Relaxed point defects in CuTiPS5 (P-1)

Each is one defect in a periodic cell, named by the atoms that it adds and removes. Nearby atoms may have rearranged, and its site needn't be the most stable one. Unless it was free, the lattice is the bulk crystal's, which may come from another functional.

One S vacancy (Cu12P12S59Ti12, charge +2), loosely relaxed in r2SCAN+rVV10:
95
Lattice="-8.5299 -6.6875 -0.0383 -3.8246 13.3517 0.0709 -5.4028 3.6549 -14.2865" pbc="T T T"
Ti -16.628 7.049 -14.262
Ti -13.45 6.981 -14.222
Ti -9.672 6.991 -14.228
Ti -6.486 6.992 -14.229
S -11.618 11.459 -13.384
S -15.292 11.496 -13.252
S -9.94 4.797 -13.166
S -13.21 4.791 -13.144
S -6.16 4.818 -13.059
S -9.633 1.315 -12.963
S -8.408 11.513 -13.028
S -15.065 8.008 -12.835
S -8.077 7.985 -12.825
S -13.078 0.91 -12.633
S -11.572 7.523 -12.553
S -10.059 14.314 -12.625
Cu -13.418 12.453 -12.382
P -10.132 12.316 -12.285
Cu -8.081 5.822 -12.192
Cu -15.032 5.856 -12.18
P -13.003 -1.095 -12.145
P -11.571 5.503 -12.055
S -12.758 11.981 -10.254
S -12.622 -1.537 -10.23
S -11.598 4.98 -10.156
S -10.625 11.895 -10.159
S -8.065 5.23 -10.029
S -6.697 11.9 -9.995
S -7.983 1.807 -9.627
P -9.634 0.541 -9.508
S -13.474 8.202 -9.525
S -9.754 8.237 -9.525
S -6.512 8.244 -9.534
S -8.167 14.959 -9.482
P -15.11 6.969 -9.151
P -8.137 6.985 -9.159
Cu -6.214 0.408 -9.054
Cu -11.597 6.94 -8.964
Cu -5.021 6.691 -8.934
S -13.025 3.334 -7.557
S -6.191 3.516 -7.469
S -11.603 10.132 -7.476
S -9.688 0.123 -7.421
Ti -7.798 1.848 -7.156
S -11.258 -3.162 -7.127
Ti -4.63 1.808 -7.095
S -9.719 3.521 -7.074
S -8.112 6.734 -7.113
Ti -13.187 8.445 -7.081
Ti -6.178 8.439 -7.099
Ti -10.018 8.452 -7.082
S -8.084 10.174 -7.112
S -6.564 13.415 -7.068
Ti -11.513 1.713 -6.856
S -6.254 0.137 -6.795
S -4.575 6.724 -6.762
S -11.595 6.773 -6.703
Cu -6.192 3.278 -5.211
Cu -11.605 9.957 -5.211
Cu -4.63 9.979 -5.222
P -8.103 9.984 -5.063
P -9.647 3.299 -5.017
P -2.718 3.285 -5.038
S -9.636 -4.676 -4.727
S -8.072 1.995 -4.699
S -4.334 1.999 -4.674
S -9.712 8.711 -4.667
S -6.482 8.714 -4.687
S -11.31 2.025 -4.577
S -11.241 -1.652 -4.203
S -9.638 5.052 -4.161
S -8.089 11.761 -4.234
S -7.778 -1.423 -4.121
S -13.101 5.261 -4.116
S -6.193 5.239 -4.037
P -7.77 -1.877 -2.209
P -4.582 11.5 -2.163
Cu -4.28 -2.097 -2.129
P -6.167 4.768 -2.127
Cu -9.645 4.502 -1.986
Cu -2.681 4.482 -1.991
S -7.748 -3.886 -1.688
S -6.178 2.763 -1.603
S -4.579 9.495 -1.642
S -8.105 9.086 -1.462
S -9.668 2.338 -1.337
S -2.67 2.328 -1.328
S -6.136 -1.097 -1.153
S -2.401 -1.096 -1.171
S -9.379 -1.163 -1.071
S -4.536 5.511 -1.053
S -11.502 5.562 -1.086
S -7.79 5.51 -1.02
Ti -5.85 -3.27 -0.087
Ti -6.516 10.079 -0.101

One Ti vacancy (Cu12P12S60Ti11, charge -4), relaxed in r2SCAN+rVV10:
95
Lattice="-8.5299 -6.6875 -0.0383 -3.8246 13.3517 0.0709 -5.4028 3.6549 -14.2865" pbc="T T T"
Ti -11.92 13.646 -14.224
S -13.194 4.793 -13.189
S -9.954 4.816 -13.203
S -6.244 4.792 -13.206
S -15.34 11.464 -13.199
S -8.384 11.5 -13.171
S -11.62 11.462 -13.143
S -9.685 1.28 -12.888
S -8.093 7.986 -12.853
S -15.05 7.984 -12.846
S -13.145 0.841 -12.669
S -11.579 7.552 -12.611
S -10.017 14.229 -12.564
Cu -15.054 5.816 -12.239
Cu -8.092 5.821 -12.235
Cu -13.5 12.468 -12.194
P -13.142 -1.173 -12.145
P -11.578 5.545 -12.088
P -10.005 12.224 -12.053
S -4.627 5.044 -10.221
S -11.59 5.055 -10.192
S -9.996 11.764 -10.151
S -9.635 -1.407 -10.097
S -8.103 5.297 -10.061
S -6.526 11.951 -10.031
S -11.283 1.539 -9.73
S -8.07 1.646 -9.592
S -13.436 8.289 -9.553
S -9.714 8.295 -9.551
S -6.466 8.316 -9.58
S -8.137 14.964 -9.518
P -9.733 0.388 -9.203
P -15.055 7.018 -9.184
P -8.06 7.062 -9.177
Cu -13.124 0.332 -9.06
Cu -6.206 0.382 -9.033
Cu -11.569 7.016 -8.995
S -6.156 3.523 -7.509
S -11.585 10.168 -7.491
S -13.174 3.579 -7.429
S -9.532 0.052 -7.198
S -8.12 6.792 -7.151
S -11.222 -3.136 -7.145
Ti -7.88 1.837 -7.145
Ti -4.666 1.837 -7.147
S -9.591 3.551 -7.097
Ti -13.143 8.488 -7.107
Ti -9.967 8.482 -7.11
Ti -5.997 8.524 -7.114
S -8.153 10.229 -7.067
S -6.504 13.457 -7.112
S -6.152 0.142 -6.776
S -4.667 6.76 -6.818
S -11.584 6.806 -6.733
Cu -6.213 3.281 -5.252
Cu -11.573 9.953 -5.232
Cu -4.609 9.993 -5.184
P -9.755 3.235 -5.086
P -2.711 3.306 -5.072
P -8.077 9.949 -5.042
S -9.62 -4.648 -4.742
S -8.072 2.015 -4.701
S -4.32 2.033 -4.698
S -9.712 8.686 -4.666
S -6.476 8.711 -4.653
S -11.301 2.083 -4.537
S -11.222 -1.624 -4.236
S -9.629 5.035 -4.207
S -7.752 -1.44 -4.107
S -6.149 5.251 -4.069
S -8.096 11.712 -4.149
S -13.16 5.282 -4.028
P -7.753 -1.911 -2.204
P -6.181 4.781 -2.171
P -4.619 11.497 -2.103
Cu -4.264 -2.172 -2.049
Cu -9.672 4.521 -2.035
Cu -2.706 4.51 -2.027
S -7.753 -3.916 -1.695
S -6.179 2.776 -1.641
S -4.607 9.483 -1.586
S -2.707 2.344 -1.409
S -9.678 2.359 -1.401
S -8.084 9.012 -1.373
S -9.374 -1.173 -1.096
S -6.138 -1.156 -1.113
S -11.519 5.546 -1.051
S -7.804 5.513 -1.054
S -4.564 5.532 -1.07
S -2.428 -1.157 -1.046
Ti -5.848 -3.351 -0.023
Ti -8.085 3.329 0.005
Ti -4.273 3.35 0.015
Ti -1.122 3.323 0.014
Ti -11.238 3.36 0.016

One Ti vacancy (Cu12P12S60Ti11, charge -2, atomic moments summing to 1.5 μB), relaxed in r2SCAN+rVV10:
95
Lattice="-8.5299 -6.6875 -0.0383 -3.8246 13.3517 0.0709 -5.4028 3.6549 -14.2865" pbc="T T T"
Ti -16.651 7.006 -14.259
Ti -11.907 13.648 -14.218
S -13.197 4.789 -13.186
S -9.956 4.81 -13.215
S -6.251 4.787 -13.218
S -15.343 11.47 -13.213
S -8.387 11.498 -13.16
S -11.625 11.466 -13.138
S -9.687 1.29 -12.895
S -8.096 7.984 -12.883
S -15.054 7.979 -12.845
S -13.155 0.845 -12.679
S -11.576 7.542 -12.605
S -10.018 14.23 -12.555
P -13.146 -1.168 -12.181
Cu -15.051 5.811 -12.229
Cu -8.099 5.825 -12.246
Cu -13.5 12.477 -12.192
P -11.576 5.53 -12.089
P -10.008 12.222 -12.042
S -11.572 5.042 -10.191
S -4.603 5.037 -10.248
S -9.653 -1.429 -10.098
S -8.093 5.28 -10.074
S -10.006 11.761 -10.139
S -6.524 11.943 -10.02
S -11.303 1.523 -9.618
S -8.112 1.635 -9.585
S -6.475 8.302 -9.58
S -13.437 8.279 -9.548
S -9.706 8.28 -9.547
S -8.143 14.958 -9.512
P -9.716 0.332 -9.164
P -15.057 7.012 -9.174
P -8.074 7.034 -9.179
Cu -13.122 0.313 -9.07
Cu -6.225 0.383 -9.03
Cu -11.565 7.004 -8.99
S -6.178 3.522 -7.514
S -11.563 10.16 -7.494
S -13.146 3.592 -7.444
S -11.223 -3.139 -7.156
S -9.522 0.016 -7.17
Ti -7.893 1.834 -7.133
Ti -4.676 1.837 -7.146
S -9.625 3.54 -7.087
S -8.083 6.783 -7.149
Ti -13.143 8.49 -7.106
Ti -9.965 8.475 -7.107
Ti -6.033 8.543 -7.136
S -8.121 10.229 -7.075
S -6.505 13.456 -7.1
S -6.17 0.148 -6.771
S -4.562 6.869 -6.839
S -11.57 6.808 -6.724
Cu -6.224 3.289 -5.256
Cu -11.554 9.948 -5.234
Cu -4.56 10.037 -5.224
P -9.754 3.263 -5.074
P -2.715 3.311 -5.08
P -8.064 9.96 -5.044
S -9.62 -4.638 -4.746
S -8.094 2.024 -4.697
S -4.325 2.04 -4.703
S -9.681 8.683 -4.668
S -6.438 8.725 -4.681
S -11.322 2.122 -4.504
S -11.233 -1.617 -4.243
S -9.643 5.055 -4.193
S -7.744 -1.436 -4.123
S -6.186 5.258 -4.072
S -8.082 11.715 -4.149
S -13.158 5.302 -4.024
P -7.752 -1.905 -2.219
P -6.193 4.792 -2.171
P -4.618 11.489 -2.097
Cu -4.265 -2.176 -2.049
Cu -9.67 4.51 -2.028
Cu -2.713 4.511 -2.034
S -7.753 -3.914 -1.706
S -6.189 2.782 -1.65
S -4.615 9.475 -1.586
S -2.716 2.344 -1.41
S -9.674 2.351 -1.378
S -8.08 9.012 -1.362
S -9.376 -1.175 -1.107
S -6.138 -1.154 -1.121
S -2.425 -1.159 -1.05
S -4.569 5.535 -1.076
S -11.521 5.534 -1.048
S -7.811 5.515 -1.046
Ti -5.849 -3.341 -0.036
Ti -8.08 3.328 0.016
Ti -4.297 3.347 0.006
Ti -1.116 3.321 -0.01

One Ti vacancy (Cu12P12S60Ti11, charge -3, atomic moments summing to 0.7 μB), relaxed in r2SCAN+rVV10:
95
Lattice="-8.5299 -6.6875 -0.0383 -3.8246 13.3517 0.0709 -5.4028 3.6549 -14.2865" pbc="T T T"
Ti -16.652 7.016 -14.262
Ti -11.912 13.647 -14.216
S -13.196 4.792 -13.187
S -9.957 4.813 -13.209
S -6.247 4.788 -13.215
S -15.341 11.458 -13.204
S -8.384 11.503 -13.165
S -11.62 11.463 -13.14
S -9.694 1.275 -12.889
S -8.092 7.985 -12.877
S -15.05 7.982 -12.844
S -13.147 0.831 -12.672
S -11.577 7.548 -12.61
S -10.018 14.232 -12.555
P -13.143 -1.185 -12.15
Cu -15.053 5.814 -12.232
Cu -8.095 5.823 -12.246
Cu -13.501 12.463 -12.195
P -11.578 5.539 -12.085
P -10.006 12.223 -12.043
S -4.63 5.025 -10.226
S -11.578 5.053 -10.189
S -9.633 -1.417 -10.098
S -8.098 5.298 -10.072
S -9.996 11.766 -10.143
S -6.52 11.945 -10.022
S -11.298 1.522 -9.75
S -8.087 1.647 -9.593
S -9.707 8.297 -9.553
S -6.459 8.314 -9.583
S -13.436 8.286 -9.55
S -8.139 14.958 -9.513
P -9.739 0.378 -9.209
P -15.054 7.015 -9.177
P -8.058 7.061 -9.186
Cu -13.127 0.311 -9.063
Cu -6.217 0.388 -9.03
Cu -11.563 7.018 -8.997
S -6.166 3.519 -7.507
S -11.576 10.167 -7.494
S -13.13 3.537 -7.424
S -9.551 0.057 -7.201
S -8.099 6.79 -7.159
S -11.223 -3.139 -7.149
Ti -7.893 1.835 -7.146
Ti -4.672 1.834 -7.146
S -9.594 3.562 -7.094
Ti -13.141 8.489 -7.108
Ti -9.964 8.484 -7.113
Ti -6.019 8.522 -7.115
S -8.135 10.231 -7.067
S -6.5 13.453 -7.105
S -6.165 0.145 -6.775
S -4.612 6.812 -6.83
S -11.573 6.808 -6.734
Cu -6.221 3.274 -5.251
Cu -11.567 9.952 -5.235
Cu -4.609 10.026 -5.189
P -9.758 3.255 -5.082
P -2.713 3.306 -5.076
P -8.076 9.953 -5.039
S -9.619 -4.644 -4.745
S -8.089 2.016 -4.701
S -4.322 2.033 -4.699
S -9.705 8.685 -4.67
S -6.466 8.718 -4.656
S -11.313 2.11 -4.523
S -11.227 -1.623 -4.236
S -9.624 5.05 -4.199
S -7.748 -1.438 -4.116
S -6.164 5.247 -4.068
S -8.091 11.713 -4.145
S -13.16 5.305 -4.018
P -7.75 -1.908 -2.214
P -6.187 4.786 -2.17
P -4.621 11.505 -2.094
Cu -4.26 -2.175 -2.045
Cu -9.673 4.524 -2.028
Cu -2.708 4.506 -2.027
S -7.754 -3.918 -1.703
S -6.185 2.777 -1.643
S -4.609 9.488 -1.585
S -2.711 2.343 -1.402
S -9.683 2.363 -1.391
S -8.078 9.01 -1.367
S -9.372 -1.176 -1.1
S -6.137 -1.161 -1.114
S -4.565 5.532 -1.07
S -2.431 -1.156 -1.037
S -11.52 5.548 -1.043
S -7.806 5.513 -1.045
Ti -5.848 -3.355 -0.027
Ti -8.086 3.327 0.009
Ti -4.29 3.347 0.012
Ti -1.105 3.319 0.003

One Ti vacancy (Cu12P12S60Ti11, charge -1, atomic moments summing to 2.2 μB), loosely relaxed in r2SCAN+rVV10:
95
Lattice="-8.5299 -6.6875 -0.0383 -3.8246 13.3517 0.0709 -5.4028 3.6549 -14.2865" pbc="T T T"
Ti -13.483 6.969 -14.254
Ti -16.655 6.994 -14.246
Ti -11.914 13.655 -14.228
S -13.197 4.783 -13.174
S -9.956 4.81 -13.212
S -6.247 4.786 -13.206
S -15.338 11.474 -13.212
S -11.631 11.467 -13.147
S -8.395 11.492 -13.14
S -9.685 1.3 -12.905
S -8.097 7.986 -12.885
S -15.058 7.972 -12.838
S -13.151 0.854 -12.672
S -11.577 7.543 -12.605
S -10.024 14.233 -12.558
P -13.14 -1.16 -12.181
Cu -15.054 5.805 -12.218
Cu -8.101 5.825 -12.248
Cu -13.498 12.485 -12.205
P -11.574 5.532 -12.085
P -10.026 12.225 -12.046
S -13.093 -1.646 -10.277
S -11.562 5.044 -10.185
S -9.675 -1.409 -10.111
S -8.072 5.283 -10.076
S -10.065 11.764 -10.134
S -6.54 11.926 -10.01
S -11.305 1.535 -9.579
S -8.104 1.644 -9.592
S -6.458 8.299 -9.565
S -13.438 8.27 -9.549
S -9.701 8.286 -9.549
S -8.139 14.952 -9.512
P -9.708 0.353 -9.156
P -15.054 7 -9.175
P -8.068 7.04 -9.182
Cu -13.116 0.297 -9.049
Cu -6.216 0.382 -9.039
Cu -11.561 7.007 -8.993
S -6.163 3.517 -7.509
S -11.574 10.161 -7.497
S -13.12 3.544 -7.449
S -11.224 -3.14 -7.153
S -9.512 0.025 -7.171
Ti -7.857 1.835 -7.144
Ti -4.653 1.831 -7.147
S -9.551 3.611 -7.119
S -8.082 6.789 -7.15
Ti -13.147 8.485 -7.106
Ti -9.971 8.485 -7.11
Ti -6.049 8.523 -7.116
S -8.124 10.227 -7.077
S -6.505 13.448 -7.099
S -6.165 0.15 -6.773
S -4.588 6.821 -6.812
S -11.569 6.806 -6.727
Cu -6.217 3.281 -5.242
Cu -11.568 9.958 -5.234
Cu -4.584 10.052 -5.214
P -9.719 3.285 -5.132
P -2.716 3.314 -5.075
P -8.084 9.97 -5.044
S -9.623 -4.636 -4.744
S -8.103 2.021 -4.699
S -4.322 2.034 -4.702
S -11.318 2.11 -4.691
S -9.698 8.694 -4.667
S -6.456 8.738 -4.672
S -11.249 -1.614 -4.238
S -9.664 5.044 -4.172
S -8.07 11.728 -4.153
S -7.748 -1.43 -4.124
S -6.251 5.247 -4.074
S -13.095 5.303 -4.014
P -7.757 -1.902 -2.219
P -6.207 4.78 -2.16
Cu -4.271 -2.169 -2.055
P -4.611 11.488 -2.076
Cu -9.67 4.498 -2.01
Cu -2.711 4.504 -2.032
S -7.752 -3.911 -1.704
S -6.197 2.772 -1.645
S -4.61 9.472 -1.59
S -9.676 2.335 -1.367
S -2.714 2.34 -1.405
S -8.084 9.018 -1.366
S -9.38 -1.175 -1.106
S -6.142 -1.148 -1.124
S -2.428 -1.15 -1.061
S -4.575 5.532 -1.09
S -11.514 5.533 -1.033
S -7.817 5.507 -1.037
Ti -5.856 -3.332 -0.04
Ti -4.296 3.345 0.007
Ti -1.115 3.322 -0.008

One P vacancy (Cu12P11S60Ti12, charge -3), loosely relaxed in r2SCAN+rVV10:
95
Lattice="-8.5299 -6.6875 -0.0383 -3.8246 13.3517 0.0709 -5.4028 3.6549 -14.2865" pbc="T T T"
Ti -13.465 6.994 -14.257
Ti -11.336 -0.038 -14.166
Ti -16.644 7.016 -14.249
Ti -6.398 6.659 -14.075
S -15.173 11.291 -13.291
S -6.376 4.659 -13.199
S -13.218 4.786 -13.19
S -9.994 4.761 -13.213
S -8.351 11.486 -13.162
S -11.576 11.414 -13.144
S -9.681 1.163 -12.876
S -15.048 7.996 -12.853
S -8.086 7.877 -12.836
S -11.589 7.542 -12.612
S -9.99 14.216 -12.561
S -13.121 0.706 -12.466
Cu -8.162 5.705 -12.236
Cu -15.049 5.827 -12.248
Cu -13.446 12.339 -12.213
P -11.586 5.536 -12.131
P -9.991 12.211 -12.082
S -13.119 -0.73 -10.985
S -11.569 5.074 -10.204
S -10.02 11.739 -10.156
S -9.794 -1.405 -10.081
S -7.992 5.293 -10.043
S -6.535 11.985 -10.032
S -8.026 1.593 -9.589
S -11.191 1.763 -9.571
S -13.437 8.314 -9.534
S -9.739 8.271 -9.536
S -6.568 8.472 -9.54
S -8.142 15.007 -9.507
P -9.675 0.356 -9.23
Cu -13.153 0.576 -9.174
P -15.057 7.046 -9.191
P -8.08 7.055 -9.192
Cu -6.157 0.338 -9.037
Cu -11.593 7.006 -8.99
S -6.188 3.527 -7.519
S -13.136 3.591 -7.495
S -11.581 10.192 -7.453
S -11.243 -3.128 -7.154
S -9.663 0.118 -7.183
Ti -7.754 1.822 -7.15
Ti -11.56 1.886 -7.186
Ti -4.617 1.842 -7.139
S -9.653 3.577 -7.091
S -8.068 6.811 -7.145
Ti -13.152 8.5 -7.089
Ti -10.007 8.497 -7.098
Ti -6.191 8.583 -7.142
S -8.135 10.25 -7.07
S -6.525 13.464 -7.111
S -4.619 6.852 -6.882
S -6.18 0.136 -6.769
S -11.582 6.802 -6.726
Cu -6.201 3.313 -5.248
Cu -11.581 9.953 -5.187
Cu -4.611 10.01 -5.2
P -9.665 3.296 -5.051
P -2.711 3.337 -5.066
P -8.104 10.008 -5.022
S -9.643 -4.649 -4.744
S -11.286 2.021 -4.724
S -8.054 2.017 -4.71
S -4.325 2.05 -4.71
S -9.699 8.692 -4.666
S -6.476 8.739 -4.699
S -11.22 -1.598 -4.249
S -9.658 5.042 -4.162
S -8.098 11.757 -4.155
S -6.181 5.263 -4.053
S -7.752 -1.506 -4.004
S -13.138 5.267 -4.024
Cu -4.199 -2.158 -2.067
P -7.753 -2.006 -2.07
P -6.178 4.787 -2.129
P -4.615 11.477 -2.063
Cu -9.657 4.516 -1.982
Cu -2.747 4.522 -2.048
S -7.749 -4.057 -1.615
S -6.209 2.779 -1.649
S -4.561 9.466 -1.6
S -9.657 2.345 -1.373
S -2.729 2.349 -1.438
S -8.019 9.016 -1.428
S -2.419 -1.162 -1.057
S -4.548 5.532 -1.072
S -9.362 -1.302 -1.009
S -6.139 -1.303 -1.024
S -7.798 5.542 -1.035
S -11.512 5.554 -1.038
Ti -4.205 3.3 -0.01
Ti -6.562 9.952 0.034

One P vacancy (Cu12P11S60Ti12, charge -1), loosely relaxed in r2SCAN+rVV10:
95
Lattice="-8.5299 -6.6875 -0.0383 -3.8246 13.3517 0.0709 -5.4028 3.6549 -14.2865" pbc="T T T"
Ti -16.651 6.849 -14.252
Ti -13.485 6.836 -14.255
S -9.946 4.79 -13.178
S -6.222 4.775 -13.184
S -15.34 11.472 -13.163
S -13.181 4.706 -13.092
S -11.65 11.435 -13.117
S -8.41 11.398 -13.081
S -9.649 1.296 -12.922
S -15.064 7.888 -12.88
S -8.109 7.968 -12.887
S -13.152 0.859 -12.664
S -11.603 7.517 -12.622
S -9.998 14.178 -12.583
Cu -15.068 5.753 -12.175
Cu -8.085 5.815 -12.248
Cu -13.495 12.493 -12.191
P -13.138 -1.145 -12.126
P -11.564 5.521 -12.053
P -10.031 12.18 -12.011
S -4.61 5.1 -10.181
S -9.676 -1.362 -10.076
S -11.531 5.107 -10.139
S -8.072 5.324 -10.069
S -10.043 11.763 -10.099
S -6.543 11.961 -9.958
S -11.288 1.644 -9.676
S -8.033 1.659 -9.678
S -6.453 8.352 -9.55
S -13.453 8.313 -9.523
S -9.69 8.332 -9.526
S -8.16 14.989 -9.498
P -9.66 0.437 -9.271
P -8.058 7.072 -9.18
P -15.076 7.046 -9.148
Cu -13.141 0.392 -9.036
Cu -6.191 0.398 -9.011
Cu -11.56 7.074 -8.967
S -13.163 3.644 -7.533
S -6.155 3.653 -7.53
S -11.575 10.213 -7.456
S -9.672 3.676 -7.37
S -9.652 0.264 -7.211
Ti -11.382 2.144 -7.207
Ti -7.943 2.155 -7.205
S -11.23 -3.082 -7.141
Ti -4.706 1.874 -7.135
S -8.043 6.831 -7.136
Ti -13.164 8.535 -7.084
Ti -9.978 8.54 -7.094
Ti -6.087 8.551 -7.109
S -8.114 10.277 -7.065
S -6.55 13.516 -7.066
S -6.315 0.304 -6.745
S -11.564 6.858 -6.704
S -4.485 6.977 -6.728
Cu -6.221 3.379 -5.273
Cu -11.578 9.985 -5.198
Cu -4.585 10.053 -5.24
P -2.731 3.359 -5.067
P -8.074 10.02 -5.031
S -9.648 -4.607 -4.728
S -4.36 2.099 -4.707
S -11.22 2.185 -4.717
S -8.117 2.208 -4.717
S -9.68 8.728 -4.656
S -6.437 8.776 -4.683
S -9.677 3.568 -4.327
S -11.255 -1.582 -4.207
S -7.749 -1.401 -4.092
S -13.046 5.286 -4.052
S -6.283 5.307 -4.059
S -8.067 11.767 -4.132
P -7.748 -1.907 -2.196
P -6.247 4.731 -2.177
Cu -9.67 4.134 -2.132
P -4.56 11.402 -2.13
Cu -4.246 -2.185 -2.041
Cu -2.732 4.495 -2.011
S -7.742 -3.92 -1.693
S -6.183 2.71 -1.664
S -4.615 9.381 -1.625
S -2.712 2.322 -1.402
S -8.09 8.993 -1.359
S -9.667 2.071 -1.261
S -11.395 5.361 -1.157
S -9.38 -1.208 -1.076
S -6.127 -1.16 -1.103
S -2.341 -1.205 -1.081
S -7.946 5.353 -1.148
S -4.641 5.493 -1.072
Ti -5.848 -3.349 -0.02
Ti -4.302 3.31 0.01
Ti -1.113 3.297 0.006
Ti -6.49 9.955 0.052

One P vacancy (Cu12P11S60Ti12, charge -2, atomic moments summing to 0.7 μB), loosely relaxed in r2SCAN+rVV10:
95
Lattice="-8.5299 -6.6875 -0.0383 -3.8246 13.3517 0.0709 -5.4028 3.6549 -14.2865" pbc="T T T"
Ti -13.459 6.974 -14.253
Ti -11.284 -0.033 -14.229
Ti -16.637 6.997 -14.244
Ti -6.407 6.733 -14.078
S -15.173 11.3 -13.337
S -9.976 4.75 -13.183
S -13.204 4.773 -13.172
S -11.568 11.394 -13.142
S -8.347 11.472 -13.146
S -6.274 4.745 -12.999
S -9.662 1.154 -12.898
S -15.038 7.984 -12.853
S -8.094 7.904 -12.834
S -11.577 7.529 -12.606
S -9.985 14.198 -12.56
S -13.099 0.806 -12.537
Cu -8.151 5.733 -12.214
Cu -15.042 5.819 -12.242
Cu -13.448 12.328 -12.235
P -11.578 5.526 -12.108
P -9.991 12.194 -12.068
S -13.161 -0.704 -11.133
S -11.571 5.08 -10.178
S -9.838 -1.41 -10.104
S -10.037 11.736 -10.14
S -8.017 5.311 -10.019
S -6.543 11.986 -10.025
S -8.038 1.588 -9.601
S -11.217 1.747 -9.608
S -6.598 8.495 -9.561
S -13.451 8.324 -9.523
S -9.767 8.29 -9.534
S -8.153 15.009 -9.493
P -9.694 0.353 -9.256
Cu -13.182 0.572 -9.25
P -15.065 7.047 -9.188
P -8.107 7.082 -9.193
Cu -6.167 0.338 -9.028
Cu -11.611 7.019 -8.975
S -6.192 3.517 -7.518
S -13.141 3.592 -7.521
S -11.6 10.199 -7.447
S -9.689 0.124 -7.206
Ti -7.777 1.825 -7.162
Ti -11.581 1.882 -7.2
Ti -6.212 8.603 -7.156
S -11.256 -3.125 -7.126
Ti -4.618 1.835 -7.122
S -9.658 3.582 -7.108
S -8.077 6.84 -7.145
Ti -13.169 8.505 -7.076
Ti -10.013 8.513 -7.093
S -8.149 10.276 -7.074
S -6.534 13.468 -7.103
S -4.643 6.861 -6.932
S -6.198 0.144 -6.762
S -11.587 6.819 -6.712
Cu -6.206 3.301 -5.247
Cu -11.592 9.956 -5.182
Cu -4.612 10.018 -5.223
P -9.674 3.298 -5.064
P -2.717 3.323 -5.038
P -8.104 10.022 -5.025
S -11.3 2.018 -4.752
S -9.645 -4.661 -4.73
S -8.071 2.009 -4.726
S -4.333 2.032 -4.696
S -9.697 8.705 -4.667
S -6.475 8.747 -4.72
S -11.219 -1.622 -4.203
S -9.662 5.035 -4.163
S -8.086 11.766 -4.151
S -7.754 -1.498 -4.006
S -6.179 5.246 -4.048
S -13.136 5.259 -4.021
P -7.731 -2.007 -2.079
P -6.168 4.757 -2.128
P -4.597 11.464 -2.062
Cu -9.648 4.501 -1.982
Cu -2.697 4.475 -1.995
Cu -8.002 11.189 -1.992
S -7.751 -4.052 -1.623
S -6.192 2.749 -1.64
S -4.544 9.449 -1.605
S -7.979 9.006 -1.455
S -9.648 2.329 -1.369
S -2.694 2.302 -1.377
S -4.536 5.497 -1.062
S -9.342 -1.3 -0.994
S -6.112 -1.298 -1.044
S -2.388 -1.17 -1.035
S -11.501 5.541 -1.032
S -7.783 5.517 -1.034
Ti -4.217 3.288 0.014
Ti -6.53 9.935 0.034

One interstitial Cu atom (Cu13P12S60Ti12, charge +1), loosely relaxed in r2SCAN+rVV10:
97
Lattice="-8.5299 -6.6875 -0.0383 -3.8246 13.3517 0.0709 -5.4028 3.6549 -14.2865" pbc="T T T"
S -13.183 4.815 -13.223
S -9.946 4.839 -13.242
S -6.239 4.826 -13.202
S -15.358 11.51 -13.198
S -8.353 11.507 -13.229
S -11.634 11.471 -13.132
S -9.662 1.33 -12.91
S -15.051 8.009 -12.893
S -8.099 8.017 -12.884
S -13.148 0.902 -12.66
S -11.577 7.575 -12.627
S -10.007 14.247 -12.585
Cu -15.03 5.843 -12.273
Cu -8.101 5.849 -12.261
P -13.152 -1.109 -12.157
P -9.97 12.234 -12.166
Cu -13.499 12.509 -12.234
P -11.564 5.561 -12.13
S -11.554 5.073 -10.224
S -4.622 5.106 -10.207
S -9.721 11.708 -10.212
S -9.806 -1.37 -10.12
S -14.983 5.27 -10.105
S -8.091 5.273 -10.092
S -8.046 1.604 -9.596
S -11.302 1.659 -9.592
S -6.501 8.331 -9.562
S -13.441 8.307 -9.54
S -9.718 8.277 -9.537
S -8.148 14.952 -9.513
P -9.705 0.424 -9.204
P -15.046 7.011 -9.214
P -8.088 7.018 -9.21
Cu -11.65 11.444 -9.249
Cu -13.171 0.374 -9.051
Cu -6.197 0.299 -9.037
Cu -11.582 7.011 -9.009
S -13.16 3.532 -7.523
S -6.179 3.503 -7.537
S -11.579 10.144 -7.469
S -11.243 -3.145 -7.165
S -9.674 0.111 -7.179
S -8.074 6.762 -7.159
Ti -7.763 1.842 -7.129
Ti -4.6 1.82 -7.148
Ti -11.594 1.852 -7.135
S -9.676 3.563 -7.125
Ti -13.181 8.439 -7.093
Ti -9.977 8.436 -7.1
Ti -6.214 8.533 -7.123
S -8.134 10.231 -7.089
S -6.527 13.428 -7.126
S -6.196 0.141 -6.769
S -4.628 6.844 -6.752
S -11.582 6.78 -6.742
Cu -6.188 3.309 -5.269
Cu -11.588 9.975 -5.195
Cu -4.632 9.998 -5.221
P -9.675 3.327 -5.075
P -2.71 3.322 -5.076
P -8.115 9.996 -5.038
S -9.627 -4.643 -4.752
S -11.288 2.045 -4.713
S -4.318 2.035 -4.717
S -8.059 2.052 -4.716
S -9.721 8.701 -4.677
S -6.501 8.726 -4.691
S -11.23 -1.608 -4.256
S -9.661 5.084 -4.214
S -8.102 11.749 -4.167
S -7.756 -1.403 -4.122
S -13.16 5.271 -4.085
S -6.184 5.275 -4.104
P -7.754 -1.869 -2.209
P -6.181 4.812 -2.191
Cu -4.269 -2.15 -2.064
P -4.622 11.491 -2.137
Cu -9.664 4.536 -2.043
Cu -2.7 4.537 -2.041
S -7.744 -3.876 -1.702
S -6.176 2.804 -1.678
S -4.613 9.484 -1.627
S -9.656 2.371 -1.423
S -2.698 2.374 -1.413
S -8.092 9.038 -1.362
S -9.379 -1.135 -1.113
S -6.129 -1.113 -1.133
S -2.42 -1.132 -1.097
S -7.802 5.544 -1.083
S -11.526 5.564 -1.101
S -4.563 5.569 -1.107
Ti -5.863 -3.295 -0.04
Ti -11.226 3.386 -0.026
Ti -8.054 3.35 -0.017
Ti -4.284 3.382 -0.012
Ti -1.113 3.358 -0.006
Ti -6.509 10.034 0.029
